Relaxed point defects in BeCuP (P4/nmm)

Each is one defect in a periodic cell, named by the atoms that it adds and removes. Nearby atoms may have rearranged, and its site needn't be the most stable one. Unless it was free, the lattice is the bulk crystal's, which may come from another functional.

P in place of one Cu atom (Be20Cu19P21, charge +1, atomic moments summing to 0.6 μB), relaxed in r2SCAN:
60
Lattice="3.7276 7.4552 -5.3842 3.7276 7.4552 5.3842 7.4552 -3.7276 -5.3842" pbc="T T T"
Cu 8.409 2.762 -8.06
Cu 10.272 4.616 -8.071
Cu 12.066 6.509 -8.1
P 10.266 2.767 -6.572
P 6.528 6.528 -6.584
P 10.252 6.476 -6.59
Be 10.411 8.358 -5.498
Be 8.362 -0.901 -5.425
Be 6.508 0.925 -5.377
Be 8.407 2.812 -5.374
Be 10.263 4.625 -5.372
Be 6.552 4.661 -5.384
Be 4.654 6.491 -5.421
Be 8.388 6.521 -5.391
Be 12.12 10.248 -5.369
Be 12.079 6.486 -5.348
P 4.531 8.381 -4.283
P 8.537 8.439 -4.284
P 4.663 0.927 -4.169
P 8.369 0.935 -4.181
P 4.695 4.658 -4.189
P 8.402 4.686 -4.179
P 12.159 8.373 -4.188
P 6.549 8.641 -2.968
Cu 4.669 -0.949 -2.69
Cu 2.803 0.938 -2.699
Cu 6.515 0.917 -2.681
Cu 4.68 2.809 -2.685
Cu 8.376 2.814 -2.729
Cu 2.834 4.659 -2.697
Cu 6.546 4.68 -2.696
Cu 10.242 4.674 -2.688
Cu 4.707 6.543 -2.677
Cu 12.11 6.533 -2.686
Cu 8.33 6.591 -2.707
Cu 10.265 8.391 -2.695
Cu 8.429 10.259 -2.658
Cu 10.25 12.12 -2.691
P 2.796 2.8 -1.206
P 6.551 2.79 -1.209
P 10.23 2.792 -1.222
P 10.222 6.544 -1.223
P 10.276 10.249 -1.193
P 6.516 10.261 -1.152
P 6.524 6.387 -1.087
Be 2.808 0.958 -0.057
Be 10.112 4.66 -0.108
Be 4.678 2.851 -0.049
Be 2.785 4.642 0.018
Be 4.653 6.512 0.033
Be 8.388 6.51 0.035
Be 6.519 8.314 0.046
Be 8.43 10.231 0.022
Be 6.566 12.174 0.039
Be 6.503 4.589 0.109
P 4.619 4.643 1.243
P 8.394 4.631 1.24
P 4.655 8.379 1.223
Cu 2.754 4.635 2.728
Cu 4.653 6.519 2.703

P in place of one Be atom (Be19Cu20P21, charge +3), loosely relaxed in r2SCAN:
60
Lattice="3.7276 7.4552 -5.3842 3.7276 7.4552 5.3842 7.4552 -3.7276 -5.3842" pbc="T T T"
Cu 12.135 6.468 -8.151
Cu 10.21 4.624 -8.013
P 10.265 2.727 -6.596
P 6.545 6.53 -6.57
P 10.298 6.49 -6.629
Be 10.27 8.37 -5.508
Be 8.262 -0.819 -5.398
Be 6.518 0.966 -5.392
Be 8.387 2.798 -5.399
Be 10.257 4.619 -5.396
Be 4.549 6.399 -5.38
Be 8.517 6.412 -5.398
Be 12.13 6.513 -5.378
Be 12.114 10.253 -5.374
Be 6.515 4.645 -5.273
P 4.676 0.942 -4.196
P 8.375 0.953 -4.171
P 4.636 4.616 -4.15
P 8.407 4.643 -4.17
P 4.671 8.37 -4.209
P 8.383 8.409 -4.212
P 12.051 8.374 -4.184
Cu 2.769 4.702 -2.777
Cu 8.369 6.579 -2.766
Cu 10.279 12.068 -2.771
Cu 4.63 -0.912 -2.68
Cu 6.513 0.918 -2.689
Cu 8.388 2.796 -2.692
Cu 6.515 4.672 -2.702
Cu 10.269 4.667 -2.687
Cu 12.146 6.503 -2.677
Cu 4.682 6.556 -2.716
Cu 8.365 10.219 -2.718
Cu 12.111 10.251 -2.692
Cu 4.607 2.777 -2.629
Cu 6.527 8.385 -2.563
Cu 10.299 8.416 -2.618
P 2.777 2.787 -1.187
P 6.541 2.809 -1.22
P 10.232 2.775 -1.219
P 6.532 6.506 -1.197
P 10.205 6.549 -1.241
P 6.516 10.261 -1.197
P 10.234 10.317 -1.209
Be 10.24 4.669 -0.118
P 2.802 0.928 -0.007
Be 4.771 2.927 0.004
Be 6.562 4.662 0.001
Be 4.671 6.54 -0.017
Be 8.372 6.537 0.006
Be 6.524 8.383 -0.006
Be 8.375 10.238 -0.015
Be 6.491 12.103 0.001
Be 2.811 4.673 0.111
P 4.69 4.708 1.234
P 8.453 4.677 1.202
P 4.647 8.38 1.186
Cu 6.523 8.387 2.548
Cu 2.81 4.639 2.68
Cu 4.713 6.544 2.759

P in place of one Be atom (Be19Cu20P21, charge +1), relaxed in r2SCAN:
60
Lattice="3.7276 7.4552 -5.3842 3.7276 7.4552 5.3842 7.4552 -3.7276 -5.3842" pbc="T T T"
Cu 8.389 2.795 -8.077
Cu 10.201 4.681 -8.067
Cu 12.138 6.48 -8.149
P 10.26 2.843 -6.592
P 6.527 6.396 -6.557
P 10.292 6.544 -6.608
Be 8.29 -0.859 -5.394
Be 6.493 0.888 -5.384
Be 8.386 2.795 -5.398
Be 10.286 4.697 -5.386
Be 4.585 6.432 -5.385
Be 8.481 6.448 -5.395
Be 12.149 6.515 -5.383
Be 10.381 8.407 -5.447
Be 12.112 10.252 -5.373
Be 6.55 4.531 -5.331
P 4.645 0.929 -4.173
P 8.364 0.95 -4.18
P 4.688 4.619 -4.172
P 8.416 4.642 -4.181
P 4.539 8.388 -4.227
P 8.519 8.392 -4.224
P 12.17 8.377 -4.182
Cu 4.665 6.568 -2.752
Cu 8.365 6.568 -2.77
Cu 2.801 0.928 -2.676
Cu 6.511 0.95 -2.695
Cu 8.383 2.796 -2.691
Cu 10.266 4.638 -2.696
Cu 2.829 4.716 -2.716
Cu 6.542 4.674 -2.693
Cu 6.528 8.385 -2.729
Cu 10.313 8.36 -2.678
Cu 8.382 10.21 -2.75
Cu 10.236 12.057 -2.715
Cu 4.62 -0.925 -2.648
Cu 4.616 2.773 -2.629
Cu 12.155 6.513 -2.643
P 6.537 2.822 -1.208
P 10.231 2.766 -1.209
P 2.793 2.921 -1.172
P 6.516 6.539 -1.224
P 10.205 6.497 -1.223
P 6.528 10.23 -1.224
P 10.241 10.197 -1.209
Be 10.125 4.634 -0.063
P 2.807 0.928 -0.008
Be 4.73 2.897 0.001
Be 6.485 4.692 -0.008
Be 8.351 6.534 -0.001
Be 4.668 6.56 -0.01
Be 6.525 8.384 -0.006
Be 8.378 10.218 -0.012
Be 6.566 12.077 -0.008
Be 2.775 4.783 0.055
P 4.64 4.706 1.217
P 8.34 4.669 1.199
P 4.679 8.394 1.213
Cu 2.781 4.643 2.691
Cu 4.702 6.546 2.759

P in place of one Be atom (Be19Cu20P21, charge +2, atomic moments summing to 0.7 μB), loosely relaxed in r2SCAN:
60
Lattice="3.7276 7.4552 -5.3842 3.7276 7.4552 5.3842 7.4552 -3.7276 -5.3842" pbc="T T T"
Cu 12.136 6.473 -8.15
Cu 10.199 4.651 -8.048
P 10.261 2.788 -6.59
P 6.538 6.465 -6.566
P 10.294 6.516 -6.622
Be 10.323 8.387 -5.481
Be 8.274 -0.841 -5.395
Be 6.505 0.925 -5.39
Be 8.386 2.797 -5.397
Be 10.272 4.659 -5.392
Be 4.569 6.414 -5.383
Be 8.502 6.431 -5.398
Be 12.139 6.515 -5.383
Be 12.113 10.252 -5.374
Be 6.531 4.591 -5.3
P 4.661 0.935 -4.186
P 8.369 0.95 -4.175
P 4.661 4.619 -4.157
P 8.412 4.644 -4.175
P 4.607 8.377 -4.216
P 8.448 8.403 -4.219
P 12.112 8.377 -4.185
Cu 8.368 6.575 -2.769
Cu 4.626 -0.922 -2.673
Cu 6.513 0.933 -2.692
Cu 8.387 2.796 -2.691
Cu 2.796 4.713 -2.733
Cu 6.53 4.674 -2.697
Cu 10.268 4.652 -2.692
Cu 12.15 6.51 -2.667
Cu 4.67 6.563 -2.727
Cu 10.307 8.39 -2.658
Cu 8.375 10.215 -2.729
Cu 12.112 10.25 -2.692
Cu 10.256 12.06 -2.73
Cu 4.612 2.775 -2.631
Cu 6.528 8.385 -2.648
P 2.783 2.85 -1.18
P 6.539 2.816 -1.215
P 10.233 2.771 -1.214
P 6.524 6.524 -1.211
P 10.207 6.523 -1.235
P 6.523 10.245 -1.21
P 10.238 10.255 -1.205
Be 10.184 4.652 -0.091
P 2.805 0.927 -0.007
Be 4.749 2.915 0.001
Be 6.522 4.677 -0.002
Be 4.67 6.55 -0.012
Be 8.363 6.535 0
Be 6.525 8.384 -0.007
Be 8.377 10.23 -0.011
Be 6.53 12.09 -0.001
Be 2.794 4.725 0.086
P 4.666 4.706 1.228
P 8.394 4.671 1.198
P 4.664 8.388 1.198
Cu 6.527 8.383 2.627
Cu 2.795 4.641 2.687
Cu 4.708 6.545 2.759

Cu in place of one P atom (Be20Cu21P19, charge +2), relaxed in r2SCAN:
60
Lattice="3.7276 7.4552 -5.3842 3.7276 7.4552 5.3842 7.4552 -3.7276 -5.3842" pbc="T T T"
Cu 10.176 4.643 -8
Cu 12.092 6.589 -8.007
P 10.275 2.776 -6.603
P 6.472 6.515 -6.572
P 10.231 6.503 -6.592
Be 8.42 -0.898 -5.419
Be 6.537 0.947 -5.376
Be 8.38 2.798 -5.403
Be 6.517 4.645 -5.373
Be 10.266 4.638 -5.373
Be 4.623 6.488 -5.414
Be 8.338 6.501 -5.379
Be 12.097 6.515 -5.377
Be 6.55 8.352 -5.406
Be 10.25 8.399 -5.399
P 8.414 0.894 -4.183
P 4.653 0.95 -4.2
P 8.4 4.639 -4.192
P 4.634 4.694 -4.184
P 8.352 8.365 -4.176
P 12.098 8.382 -4.195
Cu 4.635 8.394 -4.111
Cu 4.643 -0.906 -2.69
Cu 6.492 0.935 -2.682
Cu 4.691 2.826 -2.728
Cu 8.36 2.762 -2.727
Cu 2.776 4.64 -2.69
Cu 6.552 4.654 -2.687
Cu 10.248 4.674 -2.712
Cu 8.409 6.5 -2.689
Cu 12.144 6.536 -2.711
Cu 10.224 8.415 -2.724
Cu 12.111 10.222 -2.685
Cu 8.391 10.283 -2.685
Cu 10.287 12.087 -2.729
Cu 4.676 6.466 -2.642
Cu 6.576 8.409 -2.644
P 2.806 2.74 -1.192
P 6.523 2.795 -1.197
P 10.244 2.845 -1.198
P 6.539 6.547 -1.231
P 10.304 6.53 -1.201
P 6.5 10.268 -1.221
P 10.252 10.254 -1.197
Be 4.678 2.789 0.012
Be 8.375 2.809 0.007
Be 2.819 4.606 0.001
Be 6.515 4.655 -0.026
Be 10.207 4.694 -0.042
Be 4.684 6.537 0.004
Be 8.44 6.549 -0.009
Be 6.516 8.407 -0.001
Be 8.395 10.247 -0.024
Be 6.499 12.164 -0.005
P 4.68 4.674 1.187
P 8.423 4.691 1.193
P 4.669 8.389 1.2
Cu 2.824 4.679 2.695
Cu 4.653 6.514 2.676
Cu 6.543 8.365 2.677

Cu in place of one P atom (Be20Cu21P19, charge -2), loosely relaxed in r2SCAN:
60
Lattice="3.7276 7.4552 -5.3842 3.7276 7.4552 5.3842 7.4552 -3.7276 -5.3842" pbc="T T T"
Cu 8.391 2.779 -8.071
Cu 10.282 4.634 -8.051
Cu 12.147 6.487 -8.034
P 6.514 6.522 -6.597
P 10.236 6.516 -6.561
P 10.232 2.771 -6.546
Be 8.413 -1.078 -5.392
Be 6.533 0.894 -5.411
Be 6.52 4.693 -5.41
Be 10.247 4.654 -5.391
Be 12.114 6.531 -5.394
Be 8.371 6.573 -5.376
Be 4.639 6.674 -5.398
Be 10.233 8.382 -5.358
Be 8.38 2.774 -5.334
P 4.668 0.916 -4.199
P 8.368 0.873 -4.202
P 4.683 4.728 -4.202
P 8.385 4.679 -4.196
Cu 4.664 8.389 -4.154
P 8.348 8.411 -4.198
P 12.124 8.395 -4.2
Cu 4.675 2.846 -2.751
Cu 4.669 -0.955 -2.692
Cu 2.819 0.927 -2.696
Cu 6.516 0.901 -2.69
Cu 8.37 2.747 -2.746
Cu 2.806 4.682 -2.704
Cu 6.535 4.684 -2.69
Cu 10.234 4.661 -2.695
Cu 8.379 6.549 -2.691
Cu 12.115 6.543 -2.695
Cu 4.623 6.566 -2.656
Cu 6.494 8.419 -2.652
Cu 10.212 8.401 -2.716
Cu 8.382 10.278 -2.683
Cu 10.295 12.101 -2.723
P 2.827 2.816 -1.25
P 6.522 2.792 -1.204
P 10.22 2.772 -1.247
P 6.535 6.527 -1.184
P 10.262 6.516 -1.211
P 10.25 10.25 -1.184
P 6.54 10.274 -1.159
Be 2.658 1.013 0.007
Be 4.647 2.796 -0.031
Be 8.401 2.801 -0.034
Be 2.753 4.642 0.012
Be 10.387 4.575 0.014
Be 6.537 4.66 0.021
Be 4.659 6.524 -0.011
Be 8.401 6.482 0.003
Be 6.534 8.385 -0.008
Be 8.392 10.28 0.046
Be 6.568 12.125 0.014
P 8.426 4.643 1.174
P 4.651 4.66 1.182
P 4.664 8.39 1.2
Cu 2.787 4.638 2.682
Cu 4.66 6.508 2.688

Cu in place of one P atom (Be20Cu21P19, charge -4), relaxed in r2SCAN:
60
Lattice="3.7276 7.4552 -5.3842 3.7276 7.4552 5.3842 7.4552 -3.7276 -5.3842" pbc="T T T"
Cu 10.24 4.628 -8.139
Cu 12.082 6.533 -8.136
P 10.235 2.786 -6.601
P 6.523 6.521 -6.601
P 10.243 6.536 -6.601
Be 12.122 6.539 -5.45
Be 6.533 0.891 -5.421
Be 8.415 2.806 -5.359
Be 6.52 4.689 -5.421
Be 10.242 4.663 -5.449
Be 8.391 6.606 -5.422
Be 10.26 8.355 -5.36
Be 4.658 6.672 -5.256
Be 8.39 -1.081 -5.249
Be 6.379 8.38 -5.25
P 4.653 0.885 -4.22
P 8.352 0.966 -4.206
P 4.699 4.629 -4.209
P 8.399 4.711 -4.217
P 8.422 8.427 -4.206
P 12.166 8.38 -4.218
Cu 4.664 8.386 -4.144
Cu 4.685 6.509 -2.752
Cu 4.643 -0.961 -2.692
Cu 6.506 0.94 -2.701
Cu 4.655 2.778 -2.704
Cu 8.387 2.813 -2.703
Cu 2.826 4.641 -2.691
Cu 6.542 4.644 -2.702
Cu 10.264 4.67 -2.703
Cu 12.126 6.512 -2.704
Cu 8.401 6.555 -2.691
Cu 6.537 8.416 -2.748
Cu 10.271 8.384 -2.703
Cu 12.105 10.236 -2.702
Cu 8.401 10.271 -2.701
Cu 10.237 12.115 -2.704
P 2.793 2.792 -1.218
P 6.521 2.793 -1.189
P 10.251 2.791 -1.217
P 6.527 6.506 -1.22
P 10.248 6.518 -1.218
P 10.253 10.247 -1.189
P 6.539 10.255 -1.22
Be 4.652 6.515 -0.064
Be 6.538 8.376 -0.066
Be 4.622 2.793 -0.037
Be 8.421 2.806 -0.036
Be 2.722 4.658 -0.039
Be 6.518 4.685 0.022
Be 8.382 6.452 -0.04
Be 8.358 10.248 0.02
Be 6.602 12.106 -0.039
Be 10.404 4.657 0.13
P 4.662 8.39 1.146
P 8.357 4.625 1.175
P 4.614 4.672 1.166
Cu 2.765 4.673 2.692
Cu 4.644 6.536 2.681
Cu 6.514 8.371 2.68

Cu in place of one P atom (Be20Cu21P19, charge +1, atomic moments summing to 0.6 μB), relaxed in r2SCAN:
60
Lattice="3.7276 7.4552 -5.3842 3.7276 7.4552 5.3842 7.4552 -3.7276 -5.3842" pbc="T T T"
Cu 8.398 2.79 -8.062
Cu 10.253 4.632 -7.946
Cu 12.077 6.526 -7.928
P 6.51 6.498 -6.634
P 10.251 2.761 -6.544
P 10.212 6.519 -6.534
Be 8.406 -1.01 -5.511
Be 4.652 6.601 -5.499
Be 6.546 0.927 -5.396
Be 8.369 2.738 -5.363
Be 10.247 4.638 -5.354
Be 6.508 4.664 -5.395
Be 8.325 6.509 -5.358
Be 12.094 6.533 -5.353
Be 10.189 8.406 -5.359
P 8.403 0.799 -4.188
P 4.685 0.967 -4.194
P 8.368 4.623 -4.189
P 4.648 4.789 -4.188
P 8.253 8.376 -4.181
P 12.079 8.413 -4.19
Cu 4.658 8.4 -4.133
Cu 8.359 2.734 -2.751
Cu 4.7 2.858 -2.755
Cu 10.191 8.418 -2.751
Cu 10.316 12.079 -2.754
Cu 4.699 -0.917 -2.717
Cu 6.519 0.918 -2.674
Cu 2.784 4.698 -2.717
Cu 6.53 4.673 -2.679
Cu 10.217 4.671 -2.727
Cu 8.355 6.509 -2.712
Cu 12.134 6.561 -2.727
Cu 8.37 10.257 -2.673
Cu 4.681 6.543 -2.568
Cu 6.511 8.42 -2.55
P 2.825 2.783 -1.255
P 10.268 6.543 -1.252
P 6.526 2.793 -1.193
P 10.234 2.812 -1.247
P 6.552 6.525 -1.167
P 6.517 10.286 -1.156
P 10.25 10.251 -1.193
Be 2.713 0.921 -0.125
Be 10.323 4.674 -0.116
Be 4.659 2.779 -0.008
Be 8.396 2.817 -0.014
Be 2.811 4.598 0.022
Be 6.573 4.642 0.016
Be 4.677 6.518 0.026
Be 8.448 6.539 0.016
Be 6.533 8.403 0.026
Be 8.406 10.306 0.02
Be 6.508 12.176 0.021
P 4.696 4.64 1.193
P 8.514 4.676 1.19
P 4.665 8.388 1.215
Cu 2.812 4.625 2.673
Cu 4.65 6.485 2.657
Cu 6.565 8.37 2.657

Cu in place of one P atom (Be20Cu21P19, charge -1, atomic moments summing to 0.6 μB), relaxed in r2SCAN:
60
Lattice="3.7276 7.4552 -5.3842 3.7276 7.4552 5.3842 7.4552 -3.7276 -5.3842" pbc="T T T"
Cu 8.401 2.804 -8.061
Cu 10.296 4.646 -7.977
Cu 12.127 6.466 -7.952
P 6.519 6.51 -6.632
P 10.224 2.765 -6.522
P 10.221 6.529 -6.527
Be 8.419 -1.087 -5.492
Be 4.64 6.678 -5.495
Be 6.543 0.902 -5.411
Be 10.238 4.65 -5.365
Be 6.51 4.689 -5.409
Be 8.345 6.545 -5.363
Be 12.107 6.542 -5.367
Be 8.369 2.729 -5.33
Be 10.191 8.396 -5.346
P 8.38 0.8 -4.195
P 4.692 0.951 -4.194
P 8.361 4.644 -4.191
P 4.67 4.797 -4.195
Cu 4.669 8.387 -4.164
P 8.28 8.393 -4.192
P 12.1 8.42 -4.197
Cu 8.363 2.732 -2.755
Cu 4.693 2.865 -2.76
Cu 4.693 -0.932 -2.709
Cu 2.835 0.925 -2.72
Cu 6.533 0.899 -2.676
Cu 2.796 4.706 -2.726
Cu 6.521 4.688 -2.679
Cu 10.218 4.666 -2.716
Cu 8.358 6.528 -2.704
Cu 12.124 6.561 -2.72
Cu 10.198 8.41 -2.747
Cu 8.367 10.251 -2.674
Cu 10.307 12.091 -2.749
Cu 4.639 6.585 -2.568
Cu 6.478 8.397 -2.574
P 2.838 2.818 -1.278
P 10.216 2.775 -1.269
P 6.525 2.793 -1.195
P 10.259 6.529 -1.242
P 10.248 10.251 -1.187
P 6.547 6.511 -1.149
P 6.544 10.28 -1.136
Be 2.655 0.981 -0.097
Be 10.389 4.609 -0.076
Be 4.648 2.783 -0.023
Be 8.403 2.818 -0.027
Be 2.773 4.62 0.02
Be 6.573 4.647 0.036
Be 4.662 6.514 0.017
Be 8.427 6.508 0.017
Be 6.543 8.39 0.018
Be 6.546 12.15 0.021
Be 8.402 10.323 0.052
P 4.673 4.637 1.188
P 8.489 4.662 1.184
P 4.663 8.39 1.21
Cu 2.797 4.613 2.665
Cu 4.649 6.49 2.666

Cu in place of one P atom (Be20Cu21P19, charge -3, atomic moments summing to 0.7 μB), relaxed in r2SCAN:
60
Lattice="3.7276 7.4552 -5.3842 3.7276 7.4552 5.3842 7.4552 -3.7276 -5.3842" pbc="T T T"
Cu 10.262 4.655 -8.093
Cu 12.107 6.515 -8.092
P 10.239 2.781 -6.582
P 6.524 6.511 -6.615
P 10.237 6.531 -6.581
Be 6.532 0.898 -5.422
Be 8.399 2.797 -5.357
Be 6.52 4.685 -5.422
Be 10.245 4.659 -5.423
Be 12.118 6.535 -5.425
Be 8.38 6.59 -5.408
Be 10.25 8.371 -5.358
Be 8.371 -1.079 -5.318
Be 4.68 6.671 -5.323
Be 6.379 8.401 -5.323
P 4.661 0.9 -4.216
P 8.36 0.929 -4.212
P 4.69 4.667 -4.213
P 8.39 4.696 -4.212
Cu 4.665 8.386 -4.154
P 8.384 8.419 -4.21
P 12.15 8.389 -4.213
Cu 4.655 -0.958 -2.697
Cu 6.508 0.921 -2.697
Cu 4.674 2.812 -2.722
Cu 8.372 2.78 -2.718
Cu 2.824 4.653 -2.696
Cu 6.54 4.662 -2.697
Cu 10.248 4.663 -2.705
Cu 4.659 6.532 -2.707
Cu 12.12 6.529 -2.706
Cu 8.391 6.552 -2.696
Cu 6.516 8.39 -2.705
Cu 10.238 8.399 -2.717
Cu 12.123 10.237 -2.697
Cu 8.382 10.27 -2.697
Cu 10.271 12.098 -2.723
P 2.802 2.793 -1.232
P 6.522 2.792 -1.196
P 10.243 2.792 -1.228
P 6.532 6.509 -1.202
P 10.249 6.525 -1.228
P 10.251 10.248 -1.196
P 6.533 10.26 -1.202
Be 4.629 2.793 -0.039
Be 8.417 2.804 -0.038
Be 2.736 4.648 -0.025
Be 6.527 4.67 0.024
Be 4.655 6.518 -0.04
Be 8.392 6.466 -0.026
Be 6.535 8.379 -0.042
Be 8.372 10.256 0.021
Be 6.586 12.116 -0.025
Be 10.401 4.638 0.065
P 8.396 4.632 1.169
P 4.628 4.663 1.169
P 4.663 8.389 1.168
Cu 2.769 4.662 2.687
Cu 4.651 6.519 2.678
Cu 6.532 8.375 2.677

Cu in place of one Be atom (Be19Cu21P20, charge -1), relaxed in r2SCAN:
60
Lattice="3.7276 7.4552 -5.3842 3.7276 7.4552 5.3842 7.4552 -3.7276 -5.3842" pbc="T T T"
Cu 8.39 2.798 -8.08
Cu 12.095 6.546 -8.066
Cu 10.206 4.673 -8.047
P 10.245 2.817 -6.576
P 6.512 6.433 -6.643
P 10.227 6.543 -6.57
Be 8.439 -0.969 -5.383
Be 6.527 0.909 -5.391
Be 8.39 2.797 -5.37
Be 6.541 4.646 -5.417
Be 10.255 4.676 -5.392
Be 12.101 6.529 -5.389
Be 4.697 6.576 -5.395
Be 8.335 6.564 -5.385
Be 10.264 8.399 -5.36
P 4.659 0.94 -4.191
P 8.385 0.93 -4.194
P 4.685 4.684 -4.208
P 8.396 4.664 -4.194
P 12.141 8.396 -4.202
P 4.572 8.398 -4.135
P 8.474 8.38 -4.136
Cu 4.648 -0.927 -2.703
Cu 2.8 0.929 -2.685
Cu 6.519 0.941 -2.693
Cu 4.684 2.819 -2.71
Cu 8.387 2.796 -2.694
Cu 10.261 4.647 -2.693
Cu 2.813 4.704 -2.731
Cu 6.535 4.664 -2.695
Cu 4.666 6.535 -2.69
Cu 8.405 6.502 -2.685
Cu 12.131 6.52 -2.709
Cu 6.523 8.385 -2.699
Cu 10.296 8.375 -2.667
Cu 8.384 10.236 -2.686
Cu 10.24 12.067 -2.73
P 2.804 2.881 -1.26
P 6.52 2.799 -1.198
P 10.254 2.785 -1.2
P 6.529 6.525 -1.201
P 10.275 6.5 -1.192
P 6.518 10.242 -1.202
P 10.26 10.225 -1.192
Cu 2.795 0.93 -0.001
Be 4.619 2.744 -0.014
Be 8.386 2.799 -0.023
Be 10.242 4.642 0.018
Be 2.785 4.667 -0.033
Be 6.507 4.657 -0.003
Be 4.658 6.51 -0.003
Be 8.404 6.525 -0.007
Be 6.527 8.383 -0.002
Be 8.392 10.267 -0.007
Be 6.546 12.109 -0.004
P 4.64 4.635 1.176
P 8.367 4.655 1.18
P 4.667 8.384 1.194
Cu 2.79 4.647 2.688
Cu 4.634 6.501 2.668

Be in place of one P atom (Be21Cu20P19, charge +1), relaxed in r2SCAN:
60
Lattice="3.7276 7.4552 -5.3842 3.7276 7.4552 5.3842 7.4552 -3.7276 -5.3842" pbc="T T T"
Cu 8.4 2.814 -8.062
Cu 10.367 4.654 -8.126
Cu 12.116 6.473 -7.983
P 10.254 2.785 -6.564
P 6.498 6.504 -6.612
P 10.218 6.508 -6.55
Be 8.44 -1.09 -5.508
Be 6.542 0.929 -5.38
Be 8.395 2.725 -5.381
Be 10.25 4.641 -5.359
Be 6.503 4.674 -5.388
Be 8.34 6.501 -5.375
Be 12.091 6.525 -5.353
Be 4.682 6.631 -5.416
Be 10.183 8.393 -5.373
P 8.408 0.787 -4.194
P 4.68 0.943 -4.188
P 8.37 4.613 -4.187
P 4.645 4.754 -4.184
P 8.246 8.365 -4.193
P 12.071 8.409 -4.184
Be 4.725 8.446 -4.043
Cu 4.693 2.847 -2.76
Cu 4.682 -0.928 -2.695
Cu 2.822 0.908 -2.703
Cu 6.538 0.913 -2.682
Cu 8.367 2.73 -2.746
Cu 2.781 4.708 -2.719
Cu 6.511 4.673 -2.68
Cu 10.216 4.657 -2.706
Cu 8.363 6.498 -2.703
Cu 4.672 6.649 -2.718
Cu 12.12 6.551 -2.701
Cu 10.181 8.406 -2.746
Cu 8.376 10.241 -2.685
Cu 10.298 12.085 -2.745
Cu 6.485 8.405 -2.595
P 2.846 2.801 -1.273
P 6.531 2.786 -1.194
P 10.252 2.839 -1.188
P 6.531 6.519 -1.18
P 10.276 6.535 -1.222
P 6.523 10.28 -1.16
P 10.251 10.254 -1.192
Be 2.636 0.961 -0.124
Be 4.656 2.778 -0.001
Be 8.39 2.818 0.003
Be 2.797 4.628 -0.003
Be 6.54 4.651 0.005
Be 10.352 4.686 -0.01
Be 4.668 6.525 0.023
Be 8.433 6.525 0.011
Be 6.525 8.399 0.032
Be 8.411 10.275 0.024
Be 6.504 12.173 0.021
P 4.673 4.646 1.192
P 8.466 4.682 1.2
P 4.661 8.388 1.222
Cu 2.809 4.648 2.691
Cu 4.635 6.493 2.679

Be in place of one P atom (Be21Cu20P19, charge +3), relaxed in r2SCAN:
60
Lattice="3.7276 7.4552 -5.3842 3.7276 7.4552 5.3842 7.4552 -3.7276 -5.3842" pbc="T T T"
Cu 10.251 4.622 -8.112
Cu 12.066 6.514 -8.115
P 10.296 2.78 -6.632
P 6.458 6.523 -6.554
P 10.233 6.482 -6.622
Be 8.431 -0.899 -5.368
Be 6.537 0.952 -5.365
Be 8.387 2.821 -5.424
Be 6.516 4.641 -5.362
Be 10.274 4.633 -5.372
Be 4.616 6.487 -5.368
Be 8.333 6.493 -5.386
Be 12.09 6.507 -5.378
Be 6.555 8.342 -5.365
Be 10.27 8.39 -5.421
Be 12.099 10.264 -5.367
P 8.422 0.922 -4.174
P 4.644 0.95 -4.2
P 8.408 4.642 -4.191
P 4.625 4.672 -4.174
P 8.374 8.354 -4.165
P 12.099 8.373 -4.196
Be 4.645 8.393 -3.985
Cu 4.639 -0.904 -2.683
Cu 2.814 0.911 -2.699
Cu 6.498 0.937 -2.679
Cu 4.689 2.817 -2.715
Cu 8.367 2.776 -2.708
Cu 2.775 4.634 -2.678
Cu 6.543 4.657 -2.686
Cu 10.248 4.675 -2.701
Cu 4.692 6.547 -2.744
Cu 8.417 6.498 -2.671
Cu 12.143 6.536 -2.702
Cu 6.492 8.427 -2.744
Cu 10.236 8.407 -2.708
Cu 12.11 10.226 -2.684
Cu 8.39 10.269 -2.683
Cu 10.277 12.088 -2.713
P 6.536 6.568 -1.257
P 2.799 2.727 -1.173
P 6.523 2.797 -1.2
P 10.253 2.861 -1.177
P 10.32 6.521 -1.179
P 6.478 10.265 -1.25
P 10.252 10.253 -1.2
Be 4.683 2.788 0.025
Be 2.826 4.601 -0.004
Be 6.492 4.663 -0.048
Be 10.212 4.702 0.011
Be 4.691 6.546 0.008
Be 8.448 6.556 -0.012
Be 6.506 8.416 0.001
Be 8.386 10.226 -0.047
Be 6.491 12.17 -0.011
P 4.679 4.682 1.189
P 8.398 4.697 1.201
P 4.668 8.389 1.205
Cu 2.826 4.684 2.707
Cu 4.651 6.515 2.685
